Relaxed point defects in TaON (I41md)

Each is one defect in a periodic cell, named by the atoms that it adds and removes. Nearby atoms may have rearranged, and its site needn't be the most stable one. Unless it was free, the lattice is the bulk crystal's, which may come from another functional.

Ta in place of one O atom (N18O17Ta19, charge +6, atomic moments summing to 0.7 μB), loosely relaxed in r2SCAN+rVV10:
54
Lattice="-5.8575 -5.8575 -5.1114 -5.8575 5.8575 -5.1114 5.8575 -5.8575 -5.1114" pbc="T T T"
Ta -5.74 -3.679 -12.626
N -3.863 -7.731 -12.226
N -3.861 -3.986 -12.227
O -5.859 -3.835 -10.563
O -1.909 -8.059 -10.529
O -1.907 -3.655 -10.524
Ta -3.831 -7.826 -10.258
Ta -3.829 -3.893 -10.259
N -3.857 -5.858 -9.769
N -0.02 -5.869 -9.825
N -7.798 -1.944 -9.758
N -4.009 -1.923 -9.683
N -0.172 -10.231 -9.289
N -0.159 -1.445 -9.272
Ta -1.69 0.004 -8.362
O 0.06 -7.779 -8.158
O 0.04 -3.936 -8.169
O -7.815 -0.004 -8.05
O -3.754 -7.823 -8.015
O -3.723 -3.891 -8.018
O -3.73 -0.003 -8.001
Ta -3.856 -5.857 -7.827
Ta -7.813 -1.936 -7.804
Ta -7.812 1.931 -7.812
Ta -0.025 -5.857 -7.746
Ta -4.016 -2.019 -7.735
Ta -4.015 2.018 -7.74
Ta 0.117 -2.18 -7.516
N -1.913 -5.892 -7.214
N 1.948 -5.872 -7.202
N -5.885 -1.866 -7.164
N -1.91 -1.629 -7.166
N -1.917 1.637 -7.166
N -5.886 1.844 -7.17
O -3.852 -5.811 -5.587
O -0.027 -5.806 -5.589
O -3.935 -2.203 -5.501
O -0.001 -2.035 -5.452
O -3.939 2.195 -5.494
O 3.867 -5.853 -5.356
Ta -5.71 -5.846 -5.401
Ta 1.865 -5.863 -5.272
Ta -1.935 -5.866 -5.206
Ta -5.871 -1.903 -5.209
Ta -5.871 1.87 -5.22
Ta -1.987 -1.954 -5.132
Ta -1.99 1.944 -5.135
N -1.944 -3.918 -4.646
N 1.876 -3.938 -4.568
N -2.089 -0.003 -4.635
O -1.963 -1.964 -2.987
O -1.972 1.959 -2.984
Ta -1.981 -0.002 -2.699
N -0.002 -0.005 -2.244

Ta in place of one N atom (N17O18Ta19, charge +2), loosely relaxed in r2SCAN+rVV10:
54
Lattice="-5.8575 -5.8575 -5.1114 -5.8575 5.8575 -5.1114 5.8575 -5.8575 -5.1114" pbc="T T T"
O -5.856 -5.843 -13.232
Ta -5.857 -3.837 -12.776
N -3.906 -4.006 -12.253
O -1.958 -7.803 -10.739
O -5.856 -3.989 -10.553
Ta -3.903 -7.807 -10.496
O -1.949 -4.026 -10.516
Ta -3.899 -3.962 -10.315
Ta 0 -4.045 -10.202
Ta 0 -11.551 -10.131
N 0.002 -1.944 -9.975
N -7.835 -1.947 -9.838
N -3.871 -1.947 -9.838
N -3.914 -5.973 -9.664
N 0.001 -9.6 -9.645
N 0.002 -6.002 -9.642
O -7.653 -3.903 -8.063
O -4.067 -3.903 -8.064
O 0.001 -3.943 -8.094
O -7.903 -0.002 -8.135
O -3.812 -0.003 -8.134
Ta 0.002 -1.973 -7.922
Ta -7.794 -1.93 -7.879
Ta -3.917 -1.931 -7.88
O 0 -7.81 -7.68
Ta 0 -5.916 -7.692
Ta -3.835 -5.776 -7.719
Ta -7.824 1.909 -7.733
Ta -3.89 1.907 -7.734
N -1.942 -1.998 -7.34
N 1.945 -1.998 -7.341
N -5.856 -1.852 -7.304
N -5.857 1.769 -7.166
N -1.951 -5.796 -7.147
N 1.951 -5.796 -7.147
N -1.952 1.852 -7.141
O 0.002 -1.928 -5.703
O -3.896 -1.944 -5.626
O -3.938 -5.58 -5.503
O 3.941 -5.58 -5.504
O 0.001 -5.728 -5.427
Ta -5.856 -1.931 -5.35
Ta -1.951 -1.95 -5.382
O -3.906 1.832 -5.403
Ta -1.968 -5.799 -5.191
Ta 1.968 -5.8 -5.193
Ta -1.957 1.896 -5.202
N -1.911 -3.772 -4.56
N 1.916 -3.772 -4.56
N -1.935 -0.116 -4.551
Ta -2.021 0.079 -2.605
O -1.911 -1.94 -2.49
O 1.91 -1.939 -2.497
Ta 0 -1.854 -1.795

Ta in place of one N atom (N17O18Ta19, charge +4, atomic moments summing to 1.5 μB), loosely relaxed in r2SCAN+rVV10:
54
Lattice="-5.8575 -5.8575 -5.1114 -5.8575 5.8575 -5.1114 5.8575 -5.8575 -5.1114" pbc="T T T"
O -5.857 -5.851 -13.252
Ta -5.857 -3.828 -12.774
N -3.91 -4.006 -12.263
O -1.954 -7.796 -10.72
O -5.856 -3.968 -10.565
O -1.934 -4.036 -10.562
Ta -3.892 -7.806 -10.48
Ta -3.896 -3.959 -10.308
Ta 0.001 -4.138 -10.182
Ta 0.001 -11.504 -10.126
N 0.002 -1.957 -9.962
N -7.885 -1.95 -9.824
N -3.821 -1.95 -9.824
N -3.882 -5.958 -9.672
N 0.001 -9.604 -9.647
N 0.002 -6.006 -9.633
O -7.613 -3.905 -8.074
O -4.106 -3.905 -8.075
O -0.001 -3.925 -8.14
O -7.788 -0.002 -8.112
O -3.93 -0.003 -8.111
Ta 0.001 -1.968 -7.874
Ta -7.799 -1.947 -7.866
Ta -3.912 -1.948 -7.866
O 0 -7.805 -7.673
Ta 0.001 -5.918 -7.664
Ta -3.805 -5.757 -7.733
Ta -7.874 1.879 -7.748
Ta -3.839 1.877 -7.749
N -1.949 -1.987 -7.322
N 1.951 -1.987 -7.323
N -5.856 -1.888 -7.288
N -5.857 1.948 -7.152
N -1.947 1.852 -7.152
N -1.944 -5.767 -7.147
N 1.945 -5.767 -7.147
O 0.002 -1.945 -5.696
O -3.9 -1.938 -5.608
O -3.95 -5.625 -5.524
O 3.952 -5.624 -5.524
O 0.001 -5.754 -5.445
Ta -5.856 -1.941 -5.354
Ta -1.962 -1.949 -5.367
O -3.921 1.822 -5.449
Ta -1.972 -5.81 -5.187
Ta 1.974 -5.811 -5.188
Ta -1.959 1.898 -5.196
N -1.968 -3.792 -4.566
N 1.974 -3.792 -4.566
N -1.969 -0.101 -4.559
Ta -2.05 0.099 -2.619
O -1.836 -1.933 -2.525
O 1.834 -1.932 -2.527
Ta 0 -1.833 -1.76

Ta in place of one N atom (N17O18Ta19, charge +6), loosely relaxed in r2SCAN+rVV10:
54
Lattice="-5.8575 -5.8575 -5.1114 -5.8575 5.8575 -5.1114 5.8575 -5.8575 -5.1114" pbc="T T T"
O -5.857 -5.854 -13.321
Ta -5.857 -3.813 -12.747
N -3.91 -7.789 -12.43
N -3.918 -4.001 -12.264
O -1.951 -7.869 -10.736
O -1.922 -4.095 -10.595
O -5.857 -4.006 -10.577
Ta -3.88 -7.795 -10.479
Ta -3.889 -3.948 -10.298
Ta 0.001 -11.395 -10.137
Ta 0.002 -4.226 -10.143
N 0.002 -1.96 -10.007
N -7.935 -1.951 -9.824
N -3.774 -1.95 -9.824
N -3.834 -5.956 -9.669
N 0 -9.577 -9.64
N -0.003 -6.048 -9.602
O 0 -3.896 -8.192
O -7.56 -3.903 -8.085
O -4.156 -3.903 -8.086
O -7.738 0.004 -8.107
O -3.977 0.005 -8.107
Ta -7.807 -1.952 -7.868
Ta -3.904 -1.952 -7.869
Ta 0.001 -1.96 -7.845
Ta -7.921 1.858 -7.754
Ta -3.794 1.859 -7.755
Ta -3.761 -5.729 -7.742
O 0.004 -7.8 -7.611
Ta 0 -5.925 -7.621
N -1.946 -1.933 -7.317
N -5.856 -1.841 -7.309
N -1.939 1.859 -7.152
N -1.929 -5.66 -7.137
N 1.929 -5.656 -7.137
N -5.857 1.99 -7.138
Ta -5.857 3.898 -6.817
O 0.002 -2.003 -5.694
O -3.97 -5.673 -5.56
O 3.973 -5.677 -5.562
O -3.904 -2.01 -5.622
O -3.933 1.759 -5.481
O 0.001 -5.816 -5.446
Ta -5.856 -1.93 -5.39
Ta -1.973 -1.938 -5.366
Ta -1.978 -5.795 -5.169
Ta 1.979 -5.795 -5.169
Ta -1.966 1.908 -5.186
N -2.007 -3.797 -4.558
N 2.012 -3.796 -4.558
N -2.017 -0.098 -4.557
Ta -2.096 0.127 -2.63
O -1.771 -1.896 -2.501
O 1.773 -1.895 -2.501

Ta in place of one N atom (N17O18Ta19, charge +8), loosely relaxed in r2SCAN+rVV10:
54
Lattice="-5.8575 -5.8575 -5.1114 -5.8575 5.8575 -5.1114 5.8575 -5.8575 -5.1114" pbc="T T T"
Ta -5.856 -5.591 -15.019
O -5.856 -5.843 -13.113
Ta -5.857 -3.786 -12.667
N -3.913 -7.751 -12.358
N -7.829 -3.835 -12.273
N -3.885 -3.833 -12.272
O -1.94 -7.942 -10.689
O -5.856 -3.954 -10.562
O -1.908 -4.018 -10.598
Ta -3.881 -7.808 -10.424
Ta -3.853 -3.869 -10.31
Ta -7.72 0.026 -10.189
Ta -3.997 0.025 -10.188
Ta 0.001 -4.116 -10.135
N 0.003 -1.993 -9.874
N -3.729 -5.906 -9.798
N -8.014 -1.91 -9.753
N -3.694 -1.909 -9.752
N 0.004 -9.623 -9.599
N 0.002 -5.999 -9.632
O -7.662 -3.917 -8.092
O -4.058 -3.917 -8.093
O 0 -3.916 -8.116
O -7.692 0.02 -8.019
O -4.025 0.018 -8.018
Ta -3.569 -5.729 -7.886
Ta -7.815 -1.955 -7.774
Ta -3.897 -1.956 -7.774
Ta -7.906 1.894 -7.755
Ta -3.808 1.892 -7.756
O -0.002 -7.781 -7.664
Ta 0.001 -5.917 -7.698
Ta 0.001 -2.01 -7.745
N -5.857 -1.899 -7.268
N -1.942 -1.894 -7.246
N -1.881 -5.732 -7.057
N 1.88 -5.734 -7.055
N -5.857 2.155 -7.084
O -4.511 -5.985 -6.109
O 4.52 -5.984 -6.115
O 0.001 -2.159 -5.581
O -3.914 -2.082 -5.578
O -3.947 1.84 -5.487
O -0.001 -5.827 -5.264
Ta -1.974 -1.95 -5.312
Ta -5.857 -1.942 -5.34
Ta -2.001 1.986 -5.198
N -2.122 -0.047 -4.687
N -2.167 -3.902 -4.584
N 2.171 -3.903 -4.584
O -1.61 -1.845 -2.821
O 1.612 -1.843 -2.821
Ta -2.291 0.126 -2.773
Ta 0.001 -1.806 -1.667

Ta in place of one N atom (N17O18Ta19, charge +3, atomic moments summing to 0.8 μB), loosely relaxed in r2SCAN+rVV10:
54
Lattice="-5.8575 -5.8575 -5.1114 -5.8575 5.8575 -5.1114 5.8575 -5.8575 -5.1114" pbc="T T T"
O -5.859 -5.831 -13.201
Ta -5.853 -3.816 -12.786
N -3.903 -4.004 -12.261
O -1.957 -7.806 -10.744
O -5.856 -3.985 -10.559
O -1.936 -4.009 -10.527
Ta -3.892 -3.964 -10.32
Ta 0.002 -4.048 -10.172
Ta 0.009 -11.538 -10.099
N 0.005 -1.939 -9.946
N -7.861 -1.951 -9.832
N -3.842 -1.954 -9.829
N -3.87 -5.968 -9.672
N 0.004 -9.587 -9.643
N 0.009 -6.003 -9.641
O -7.615 -3.905 -8.073
O -4.111 -3.913 -8.065
O -0.001 -3.942 -8.072
O -7.853 -0.007 -8.128
O -3.877 -0.007 -8.113
Ta -3.918 -1.952 -7.873
Ta 0.001 -1.962 -7.92
Ta -7.798 -1.943 -7.871
Ta -7.849 1.882 -7.757
Ta -3.862 1.873 -7.751
Ta 0.006 -5.905 -7.699
Ta -3.811 -5.766 -7.735
O 0.008 -7.798 -7.643
N -1.945 -1.994 -7.338
N 1.946 -1.996 -7.336
N -5.857 -1.86 -7.312
N -1.949 -5.791 -7.153
N -5.865 1.867 -7.163
N -1.956 1.879 -7.155
N 1.954 -5.783 -7.149
O 0.002 -1.935 -5.668
O -3.898 -1.952 -5.633
O -3.945 -5.626 -5.514
O 3.962 -5.636 -5.519
O 0.006 -5.752 -5.424
Ta -1.952 -1.951 -5.386
Ta 1.952 -1.954 -5.384
Ta -5.858 -1.927 -5.364
O -3.916 1.848 -5.429
Ta -1.964 -5.813 -5.195
Ta 1.977 -5.814 -5.198
Ta -1.959 1.905 -5.209
N -1.951 -3.787 -4.572
N 1.969 -3.791 -4.567
N -1.976 -0.106 -4.566
Ta -2.038 0.094 -2.63
O -1.864 -1.941 -2.501
O 1.811 -1.935 -2.514
Ta -0.018 -1.844 -1.75

Ta in place of one N atom (N17O18Ta19, charge +5, atomic moments summing to 0.8 μB), loosely relaxed in r2SCAN+rVV10:
54
Lattice="-5.8575 -5.8575 -5.1114 -5.8575 5.8575 -5.1114 5.8575 -5.8575 -5.1114" pbc="T T T"
Ta -5.857 -3.833 -12.737
N -3.919 -4.03 -12.256
O -1.952 -7.798 -10.723
O -1.931 -4.083 -10.574
O -5.857 -3.971 -10.572
Ta -3.882 -7.803 -10.474
Ta -3.889 -3.969 -10.291
Ta 0.001 -4.215 -10.168
Ta 0.005 -11.402 -10.139
N -0.003 -1.946 -10.042
N -3.801 -1.95 -9.831
N -7.904 -1.95 -9.832
N -3.892 -5.964 -9.655
N 0.005 -9.577 -9.636
N 0.001 -6.039 -9.618
O 0.001 -3.9 -8.201
O 0 -0.011 -8.212
O -7.616 -3.905 -8.081
O -4.103 -3.905 -8.08
O -7.77 0.001 -8.115
O -3.949 0.002 -8.114
Ta -7.808 -1.945 -7.874
Ta -3.903 -1.945 -7.874
Ta 0.001 -1.97 -7.842
Ta -3.79 -5.755 -7.713
Ta -7.896 1.879 -7.742
Ta -3.819 1.878 -7.741
O 0 -7.811 -7.633
Ta 0.003 -5.934 -7.633
N -1.948 -1.976 -7.32
N 1.95 -1.975 -7.321
N -5.856 -1.891 -7.305
N -1.934 -5.725 -7.144
N 1.938 -5.727 -7.143
N -1.941 1.832 -7.146
N -5.859 1.973 -7.143
O 0.002 -1.953 -5.723
O -3.901 -1.939 -5.61
O 0.003 -5.76 -5.452
O -3.95 -5.597 -5.53
O 3.96 -5.6 -5.534
O -3.925 1.777 -5.461
Ta -5.856 -1.938 -5.38
Ta -1.972 -1.946 -5.361
Ta -1.973 -5.801 -5.175
Ta 1.979 -5.802 -5.176
Ta -1.967 1.889 -5.179
N -1.97 -3.788 -4.56
N 1.977 -3.788 -4.559
N -1.957 -0.106 -4.546
Ta -2.063 0.1 -2.605
O -1.847 -1.929 -2.517
O 1.83 -1.925 -2.52
Ta -0.006 -1.893 -1.747

Ta in place of one N atom (N17O18Ta19, charge +7, atomic moments summing to 0.6 μB), loosely relaxed in r2SCAN+rVV10:
54
Lattice="-5.8575 -5.8575 -5.1114 -5.8575 5.8575 -5.1114 5.8575 -5.8575 -5.1114" pbc="T T T"
Ta -5.852 -5.613 -14.981
O -5.856 -5.837 -13.061
Ta -5.856 -3.771 -12.674
N -3.908 -7.777 -12.355
N -7.833 -3.834 -12.276
N -3.88 -3.831 -12.276
O -1.941 -7.938 -10.675
O -1.913 -4.013 -10.592
O -5.856 -3.935 -10.567
Ta -3.883 -7.817 -10.421
Ta -3.857 -3.873 -10.318
Ta 0.001 -4.069 -10.171
N -3.75 -5.909 -9.809
N 0.002 -1.975 -9.841
N -8.012 -1.913 -9.754
N -3.698 -1.912 -9.753
N 0.002 -5.97 -9.655
N 0.005 -9.629 -9.592
O -7.635 -3.919 -8.101
O -4.086 -3.919 -8.102
O 0.002 -3.916 -8.102
O -7.689 0.009 -8.023
O -4.03 0.007 -8.02
Ta -3.633 -5.747 -7.888
Ta -7.811 -1.959 -7.779
Ta -3.902 -1.961 -7.778
Ta -7.882 1.888 -7.758
Ta -3.83 1.885 -7.759
O -0.002 -7.766 -7.706
Ta 0 -5.892 -7.722
Ta 0.001 -2.009 -7.75
N -5.857 -1.903 -7.251
N -1.947 -1.919 -7.243
N -1.904 -5.752 -7.082
N 1.903 -5.755 -7.077
N -5.857 2.162 -7.115
O 4.487 -5.964 -6.053
O -4.467 -5.968 -6.042
O 0.001 -2.154 -5.57
O -3.914 -2.077 -5.566
O -3.941 1.844 -5.482
O -0.005 -5.834 -5.284
Ta -1.972 -1.958 -5.309
Ta -5.857 -1.94 -5.323
Ta -1.997 1.982 -5.206
Ta -1.878 -5.836 -5.114
Ta 1.865 -5.836 -5.109
N -2.101 -0.051 -4.696
N -2.155 -3.912 -4.59
N 2.157 -3.914 -4.59
O -1.651 -1.875 -2.793
O 1.656 -1.875 -2.795
Ta -2.227 0.109 -2.774
Ta 0.004 -1.716 -1.678

O in place of one N atom (N39O41Ta40, charge +1), relaxed in r2SCAN+rVV10:
120
Lattice="-11.7149 -3.905 0 -3.905 11.7149 0 -7.81 3.905 -10.2227" pbc="T T T"
N -15.623 1.943 -9.717
N -19.53 1.955 -9.726
N -15.623 5.849 -9.722
N -19.519 5.859 -9.727
N -11.726 5.867 -9.725
N -19.513 9.753 -9.726
N -15.618 9.771 -9.722
N -11.722 9.761 -9.727
N -15.617 13.677 -9.717
N -11.71 13.665 -9.726
O -15.62 7.81 -8.091
O -15.623 -0.01 -8.001
O -15.62 3.897 -8
O -11.713 3.916 -8.001
O -7.81 3.905 -8.008
O -19.516 7.805 -8.025
O -11.724 7.816 -8.025
O -7.809 7.811 -8.01
O -15.622 11.723 -7.999
O -11.716 11.715 -8.01
Ta -15.622 1.935 -7.774
Ta -11.713 1.97 -7.774
Ta -15.623 5.829 -7.771
Ta -19.526 5.852 -7.778
Ta -11.717 5.866 -7.778
Ta -7.812 5.856 -7.783
Ta -19.523 9.754 -7.778
Ta -15.618 9.791 -7.771
Ta -11.715 9.769 -7.778
Ta -11.714 13.669 -7.783
N -17.575 1.956 -7.165
N -13.668 1.953 -7.17
N -9.76 1.95 -7.165
N -17.572 5.867 -7.168
N -13.671 5.874 -7.171
N -9.763 5.871 -7.166
N -17.569 9.747 -7.171
N -13.668 9.755 -7.168
N -9.763 9.764 -7.166
N -9.762 13.655 -7.166
O -15.621 5.863 -5.463
O -11.717 5.86 -5.45
O -15.618 9.757 -5.462
O -11.715 9.768 -5.45
O -7.809 9.756 -5.45
O -15.62 1.945 -5.447
O -11.714 1.96 -5.446
O -7.809 1.983 -5.445
O -7.811 5.827 -5.445
O -19.522 9.759 -5.45
Ta -13.667 1.953 -5.228
Ta -9.761 1.956 -5.224
Ta -5.858 1.951 -5.225
Ta -17.573 5.857 -5.22
Ta -13.667 5.865 -5.225
Ta -9.761 5.86 -5.225
Ta -5.859 5.855 -5.223
Ta -17.573 9.756 -5.225
Ta -13.666 9.764 -5.22
Ta -9.762 9.763 -5.221
N -13.654 -0.003 -4.619
N -9.767 0.007 -4.608
N -13.681 3.908 -4.619
N -9.802 3.907 -4.6
N -5.818 3.903 -4.6
N -17.569 7.807 -4.61
N -13.67 7.813 -4.61
N -9.766 7.806 -4.608
N -5.852 7.804 -4.608
N -9.758 11.72 -4.608
O -13.666 -1.951 -2.893
O -13.668 1.953 -2.895
O -9.688 1.962 -2.867
O -5.934 1.96 -2.867
O -5.933 5.848 -2.868
O -13.671 5.857 -2.893
O -9.688 5.851 -2.867
O -13.668 9.764 -2.893
O -9.763 9.763 -2.896
O -5.859 9.762 -2.892
Ta -13.651 0 -2.681
Ta -9.755 0.002 -2.666
Ta -5.864 0 -2.665
Ta -13.685 3.906 -2.681
Ta -9.812 3.907 -2.66
Ta -5.809 3.904 -2.659
Ta -13.668 7.811 -2.667
Ta -9.758 7.811 -2.665
Ta -5.866 7.809 -2.666
Ta -5.858 11.714 -2.667
N -11.711 0.013 -2.059
N -3.912 0.017 -2.058
N -11.711 3.905 -2.072
N -3.91 3.907 -2.072
N -15.62 7.811 -2.057
N -11.709 7.796 -2.058
N -3.91 7.799 -2.059
N -7.811 -0.037 -2.047
O -7.811 3.906 -2.02
N -7.81 7.847 -2.047
O -9.734 3.903 -0.406
O -5.887 3.906 -0.407
O -9.766 0.002 -0.327
O -5.859 0.003 -0.326
O -1.954 0.002 -0.337
O -13.655 3.901 -0.347
O -1.965 3.908 -0.347
O -13.666 7.807 -0.337
O -9.761 7.807 -0.326
O -5.855 7.807 -0.327
Ta -11.711 0 -0.114
Ta -7.81 -0.022 -0.108
Ta -3.907 0.01 -0.116
Ta -11.718 3.901 -0.107
Ta -3.901 3.91 -0.107
Ta -15.62 7.81 -0.115
Ta -11.713 7.801 -0.116
Ta -7.81 7.832 -0.108
Ta -3.909 7.81 -0.114
Ta -7.81 3.905 -0.007

N in place of one O atom (N41O39Ta40, charge -1), relaxed in r2SCAN+rVV10:
120
Lattice="-11.7149 -3.905 0 -3.905 11.7149 0 -7.81 3.905 -10.2227" pbc="T T T"
N -19.547 1.988 -9.748
N -15.629 1.957 -9.725
N -19.53 5.881 -9.733
N -15.624 5.86 -9.725
N -11.704 5.85 -9.728
N -11.719 9.739 -9.734
N -19.534 9.77 -9.726
N -15.623 9.76 -9.726
N -11.736 13.63 -9.747
N -15.61 13.663 -9.726
O -15.616 0.002 -8.002
O -15.597 3.909 -8.007
O -11.704 3.903 -8.002
N -7.77 3.905 -8.049
O -19.502 7.816 -8.018
O -15.603 7.811 -8.008
O -11.711 7.803 -8.014
O -7.771 7.843 -8.044
O -15.623 11.712 -8.006
O -11.687 11.682 -8.038
Ta -15.62 1.952 -7.782
Ta -11.709 1.953 -7.782
Ta -19.518 5.844 -7.785
Ta -7.81 5.806 -7.797
Ta -15.614 5.858 -7.781
Ta -11.708 5.866 -7.783
Ta -19.524 9.754 -7.782
Ta -15.617 9.761 -7.782
Ta -11.711 9.777 -7.785
Ta -11.716 13.718 -7.796
N -9.763 1.924 -7.167
N -17.558 1.991 -7.167
N -13.661 1.954 -7.169
N -17.559 5.874 -7.165
N -13.659 5.864 -7.167
N -9.76 5.883 -7.166
N -17.566 9.758 -7.167
N -13.662 9.756 -7.168
N -9.751 9.755 -7.167
N -9.748 13.632 -7.166
O -15.612 9.77 -5.451
O -15.611 1.945 -5.44
O -7.804 1.935 -5.441
O -11.708 1.955 -5.444
O -15.61 5.846 -5.447
O -11.709 5.856 -5.443
O -7.803 5.875 -5.44
O -19.515 9.764 -5.438
O -11.708 9.765 -5.45
O -7.799 9.764 -5.445
Ta -9.752 1.946 -5.23
Ta -5.852 1.945 -5.234
Ta -13.66 1.953 -5.226
Ta -17.56 5.866 -5.223
Ta -13.657 5.862 -5.223
Ta -9.751 5.862 -5.231
Ta -5.851 5.867 -5.234
Ta -17.565 9.759 -5.224
Ta -13.66 9.758 -5.225
Ta -9.752 9.76 -5.229
N -13.653 -0.001 -4.615
N -9.762 -0.004 -4.612
N -13.662 3.905 -4.616
N -9.753 3.906 -4.621
N -5.857 3.905 -4.622
N -17.54 7.811 -4.605
N -13.679 7.811 -4.608
N -9.764 7.814 -4.61
N -5.843 7.814 -4.612
N -9.746 11.711 -4.61
O -13.67 -1.952 -2.891
O -13.667 1.953 -2.898
O -9.755 1.953 -2.896
O -5.861 1.952 -2.889
O -13.659 5.858 -2.897
O -9.762 5.859 -2.893
O -5.866 5.858 -2.891
O -13.656 9.763 -2.892
O -9.765 9.763 -2.887
O -5.865 9.763 -2.89
Ta -13.659 0 -2.672
Ta -9.762 -0.001 -2.669
Ta -5.846 0.002 -2.668
Ta -13.669 3.905 -2.673
Ta -9.76 3.905 -2.679
Ta -5.856 3.906 -2.682
Ta -13.698 7.81 -2.654
Ta -9.771 7.812 -2.666
Ta -5.853 7.81 -2.67
Ta -5.82 11.715 -2.651
N -11.709 0.008 -2.064
N -7.803 0.003 -2.057
N -15.62 3.899 -2.065
N -11.712 3.905 -2.067
N -7.809 3.907 -2.062
N -3.905 3.903 -2.069
N -11.718 7.811 -2.056
N -7.814 7.813 -2.059
N -7.804 11.716 -2.057
N -15.616 7.81 -2.036
O -1.944 -0.003 -0.352
O -13.667 3.901 -0.35
O -1.952 3.923 -0.354
O -9.759 0.015 -0.343
O -5.851 -0.003 -0.33
O -9.76 3.911 -0.343
O -5.857 3.893 -0.341
O -13.673 7.811 -0.348
O -9.766 7.81 -0.333
O -5.86 7.785 -0.345
Ta -11.711 0.019 -0.109
Ta -7.804 0.004 -0.117
Ta -3.893 -0.004 -0.119
Ta -11.714 3.914 -0.121
Ta -7.807 3.906 -0.119
Ta -3.902 3.896 -0.123
Ta -11.722 7.814 -0.117
Ta -7.81 7.808 -0.119
Ta -3.904 7.791 -0.11
Ta -15.616 7.81 -0.017
